Relaxed surfaces of SrO2K2 (P-3m1)

Miller indices refer to the conventional cell with roughly a = 4.0 Å, c = 7.3 Å. A slab's termination, or an adsorbate's site, needn't be the most stable one. Unless it was free, the lattice is the bulk crystal's, which may come from another functional.

A (0001) slab (4 K, 4 O and 2 Sr atoms), relaxed in r2SCAN+rVV10 with the first 4 atoms held:
10
Lattice="3.866 0 0 -1.933 3.348 0 0 0 28.2948" pbc="T T F"
O 0 2.232 11.797
K 1.933 1.116 12.996
K 0 2.232 15.299
O 1.933 1.116 16.498
K 0 2.232 7.738
O 1.933 1.116 8.994
Sr 0 0 10.386
Sr 0 0 17.909
O 0 2.232 19.301
K 1.933 1.116 20.557

A (0001) slab (6 K, 6 O and 3 Sr atoms), relaxed in r2SCAN+rVV10 with the first 5 atoms held:
15
Lattice="3.866 0 0 -1.933 3.348 0 0 0 35.8139" pbc="T T F"
K 0 2.232 15.299
O 1.933 1.116 16.498
Sr 0 0 17.907
O 0 2.232 19.316
K 1.933 1.116 20.515
K 0 2.232 7.738
O 1.933 1.116 8.994
Sr 0 0 10.386
O 0 2.232 11.797
K 1.933 1.116 12.996
K 0 2.232 22.818
O 1.933 1.116 24.017
Sr 0 0 25.428
O 0 2.232 26.82
K 1.933 1.116 28.076
